Relaxed structures from a DFT study of Al on Lu's site paired with one Lu vacancy in Al2Lu (Fd-3m)

They can include metastable forms and reference structures, such as a clean host or a free molecule. Learned potentials proposed many of the starting structures, and made any amorphous part.

A periodic cell (Al65Lu30), relaxed in r2SCAN:
95
Lattice="7.7037 7.7037 7.7037 -7.7037 7.7037 7.7037 7.7037 -7.7037 7.7037" pbc="T T T"
Lu 1.956 1.796 1.955
Al -0.973 0.979 2.902
Lu -0.001 3.823 3.838
Al 0.923 0.988 4.829
Al 2.843 2.914 4.817
Al -2.912 4.826 4.834
Lu 2.035 -1.838 5.689
Lu 5.665 1.804 5.663
Al 4.784 6.703 6.715
Al 4.842 -1.002 6.784
Al 2.86 0.986 6.775
Al 0.939 2.911 6.754
Al -0.987 4.829 6.764
Al -2.901 6.746 6.753
Lu 3.877 -3.864 7.7
Lu 0.015 0.003 7.684
Lu -3.875 3.885 7.725
Lu 3.863 3.852 7.675
Lu -0.018 7.707 7.717
Al -7.582 7.68 7.822
Al 6.731 2.88 8.641
Al -4.832 6.712 8.643
Al 6.75 -4.818 8.702
Al 8.675 -2.913 8.674
Al 2.89 -0.962 8.664
Al 4.813 0.968 8.656
Al -0.978 2.912 8.688
Al 0.945 4.828 8.68
Al 2.886 6.743 8.66
Al 4.8 8.678 8.686
Lu 5.832 5.841 9.535
Lu 1.925 1.946 9.627
Lu 5.776 -1.921 9.657
Lu -2.013 5.865 9.738
Al 4.803 -4.798 10.608
Al 10.582 -2.911 10.58
Al 8.662 -0.976 10.593
Al -0.959 0.964 10.598
Al 6.743 0.969 10.584
Al -2.876 2.881 10.611
Al 4.827 2.911 10.569
Al 2.902 4.827 10.577
Al 0.962 6.742 10.592
Al 8.644 6.712 10.574
Al -0.927 8.689 10.563
Lu 7.726 3.885 11.53
Lu 3.872 7.715 11.535
Lu 3.833 0.011 11.574
Lu -0.002 3.84 11.58
Lu -0.027 11.556 11.565
Al 6.733 -0.959 12.525
Al 0.984 0.974 12.502
Al 8.671 0.97 12.514
Al 2.906 2.906 12.506
Al 10.612 2.882 12.529
Al 4.836 4.826 12.494
Al -0.918 6.702 12.544
Al 6.755 6.746 12.504
Al 0.954 8.672 12.515
Al 2.867 10.614 12.529
Al -2.912 12.484 12.493
Al -2.846 4.745 12.56
Lu 9.599 -1.921 13.479
Lu 5.804 1.948 13.453
Lu 1.955 5.783 13.478
Lu 5.751 9.651 13.506
Lu 13.582 1.812 13.58
Al 2.904 0.979 14.433
Al 10.6 0.964 14.447
Al 8.689 2.912 14.428
Al 6.765 4.829 14.419
Al 4.823 6.745 14.435
Al 2.882 8.673 14.445
Al 0.94 10.584 14.433
Al -1.006 12.465 14.399
Al 1 2.886 14.452
Al -0.935 4.78 14.47
Lu 3.84 3.823 15.405
Lu -0.013 7.699 15.393
Al 4.83 0.988 16.329
Al 6.756 2.911 16.345
Al 8.681 4.828 16.351
Al 2.891 6.728 16.364
Al 4.812 8.674 16.373
Al 0.953 12.488 16.359
Lu 9.629 1.946 17.331
Lu 5.777 5.783 17.301
Lu 1.926 9.599 17.331
Al 4.819 2.914 18.249
Al 10.579 4.827 18.308
Al 8.661 6.743 18.292
Al 2.874 12.462 18.28
Lu 3.87 7.693 19.275
Al 6.716 6.703 20.19
Lu 9.537 5.841 21.237

A periodic cell (Al65Lu30), relaxed in r2SCAN:
95
Lattice="7.7037 7.7037 7.7037 -7.7037 7.7037 7.7037 7.7037 -7.7037 7.7037" pbc="T T T"
Al 0.944 0.943 4.837
Al 2.913 2.913 4.849
Lu 1.934 -1.918 5.777
Lu -1.917 1.934 5.777
Al 4.806 -0.959 6.725
Al 2.891 0.962 6.729
Al 0.962 2.89 6.729
Al -0.958 4.806 6.725
Lu 3.875 3.875 7.714
Al 6.716 -4.802 8.657
Al 2.894 -0.965 8.665
Al 4.818 0.967 8.662
Al -0.964 2.894 8.665
Al 6.743 2.898 8.667
Al 0.968 4.817 8.662
Al -4.802 6.716 8.657
Al 2.898 6.743 8.667
Lu 5.786 -1.925 9.636
Lu 1.938 1.938 9.614
Lu -1.925 5.786 9.636
Lu 5.855 5.854 9.561
Al 4.824 -4.803 10.603
Al 2.89 -2.875 10.607
Al 0.966 -0.961 10.6
Al 8.666 -0.973 10.592
Al -0.96 0.965 10.6
Al 6.739 0.963 10.595
Al -2.874 2.89 10.607
Al 4.829 2.905 10.592
Al -4.803 4.823 10.603
Al 2.905 4.829 10.592
Al 0.963 6.739 10.595
Al 8.659 6.716 10.603
Al -0.973 8.665 10.592
Al 6.716 8.659 10.603
Lu 7.792 -3.943 11.462
Lu 7.704 3.859 11.542
Lu 3.859 7.704 11.542
Lu -3.943 7.792 11.462
Lu 3.841 0 11.561
Lu 0 3.84 11.561
Al 4.82 -2.889 12.517
Al 6.745 -0.977 12.507
Al 0.983 0.983 12.5
Al 8.671 0.96 12.519
Al 2.901 2.901 12.525
Al 10.609 2.89 12.531
Al -2.888 4.819 12.517
Al 4.815 4.815 12.521
Al -0.976 6.745 12.508
Al 6.733 6.732 12.517
Al 0.961 8.671 12.519
Al 2.89 10.609 12.531
Lu 9.618 -1.939 13.467
Lu 5.779 1.934 13.488
Lu 1.934 5.779 13.488
Lu -1.939 9.618 13.467
Lu 1.859 -1.849 13.556
Lu -1.849 1.859 13.556
Al 4.816 -0.971 14.434
Al 12.505 -0.972 14.433
Al 2.902 0.955 14.418
Al 10.602 0.965 14.445
Al 0.956 2.901 14.418
Al 8.667 2.893 14.441
Al -0.971 4.815 14.434
Al 6.727 4.806 14.447
Al 4.806 6.727 14.447
Al 2.894 8.666 14.441
Al 0.966 10.601 14.445
Al -0.972 12.504 14.433
Lu 7.713 -0.005 15.401
Lu 11.563 3.84 15.406
Lu -0.004 7.712 15.401
Lu 7.699 7.699 15.414
Lu 3.84 11.562 15.406
Lu 3.761 3.76 15.494
Al 4.839 0.943 16.349
Al 0.944 4.839 16.349
Al 12.502 0.983 16.389
Al 6.731 2.89 16.367
Al 8.664 4.817 16.373
Al 2.891 6.731 16.367
Al 4.818 8.664 16.373
Al 0.983 12.501 16.389
Lu 9.616 1.938 17.343
Lu 5.765 5.765 17.32
Lu 1.938 9.616 17.343
Al 4.851 2.913 18.319
Al 2.914 4.85 18.319
Lu 7.717 3.875 19.28
Lu 3.875 7.716 19.28
Al 4.822 4.822 20.228
Al 6.732 6.731 20.206
Al 7.635 7.635 23.041

A periodic cell (Al65Lu30), relaxed in r2SCAN:
95
Lattice="7.7037 7.7037 7.7037 -7.7037 7.7037 7.7037 7.7037 -7.7037 7.7037" pbc="T T T"
Al -0.924 0.928 2.87
Al -2.877 2.88 2.907
Lu 0.015 3.803 3.835
Al 3.734 0.176 3.954
Al 0.981 0.928 4.774
Al 2.871 2.9 4.821
Al -2.908 4.818 4.834
Al 4.846 -2.939 4.854
Lu 2.005 -1.869 5.711
Al 0.943 2.88 6.727
Al 6.7 4.765 6.708
Al 4.802 6.715 6.72
Al 4.834 -0.989 6.751
Al 2.884 0.98 6.752
Al -0.984 4.818 6.758
Al -2.911 6.739 6.761
Lu 3.875 -3.85 7.691
Lu 0.027 0 7.666
Lu -3.88 3.889 7.73
Lu 3.863 3.854 7.679
Lu -0.022 7.702 7.728
Al 7.599 -7.529 7.821
Al 6.733 -4.803 8.682
Al 2.897 -0.963 8.658
Al 4.811 0.964 8.656
Al -0.976 2.91 8.682
Al 6.731 2.887 8.654
Al 0.948 4.822 8.674
Al 8.666 4.804 8.707
Al -4.819 6.702 8.669
Al 2.896 6.74 8.657
Lu 5.842 5.834 9.548
Lu 1.928 1.942 9.623
Lu 9.627 1.883 9.63
Lu -5.773 9.516 9.623
Lu 5.781 -1.927 9.659
Lu -2.022 5.868 9.743
Al 0.961 -0.96 10.59
Al 8.666 -0.986 10.591
Al -0.963 0.968 10.594
Al 6.736 0.955 10.588
Al -2.898 2.898 10.598
Al 4.827 2.904 10.573
Al 2.906 4.822 10.576
Al 10.551 4.804 10.591
Al 0.963 6.743 10.593
Al -0.944 8.686 10.576
Lu 7.711 3.813 11.547
Lu 3.888 7.704 11.527
Lu 3.825 -0.002 11.576
Lu -0.008 3.855 11.576
Lu -0.022 11.558 11.561
Al 6.729 -0.973 12.528
Al 0.978 0.983 12.498
Al 8.669 0.955 12.521
Al 2.905 2.903 12.507
Al 10.604 2.886 12.527
Al 4.843 4.816 12.494
Al -0.929 6.711 12.545
Al 6.807 6.727 12.451
Al 0.96 8.671 12.516
Al 2.872 10.613 12.53
Al -2.909 12.492 12.495
Lu -1.988 9.551 13.414
Lu 9.598 -1.927 13.477
Lu 5.798 1.932 13.459
Lu 1.964 5.783 13.474
Lu 5.759 9.642 13.498
Lu 1.81 13.572 13.576
Al 2.912 0.985 14.436
Al 10.601 0.964 14.446
Al 8.685 2.904 14.43
Al 6.764 4.816 14.415
Al 4.851 6.753 14.406
Al 2.89 8.67 14.441
Al 0.988 2.88 14.45
Al -0.941 4.788 14.463
Al 0.956 10.602 14.452
Lu 3.847 3.817 15.41
Lu -0.012 7.686 15.392
Al 4.822 0.985 16.346
Al 12.505 0.98 16.374
Al 6.75 2.903 16.353
Al 0.975 4.784 16.372
Al 8.681 4.822 16.352
Al 2.9 6.721 16.357
Al 4.816 8.669 16.367
Lu 9.634 1.942 17.329
Lu 5.783 5.783 17.293
Al 4.807 2.88 18.27
Al 2.886 4.784 18.283
Al 10.583 4.822 18.309
Lu 3.866 7.686 19.269
Al 6.713 6.711 20.187
Lu 5.844 9.551 21.246
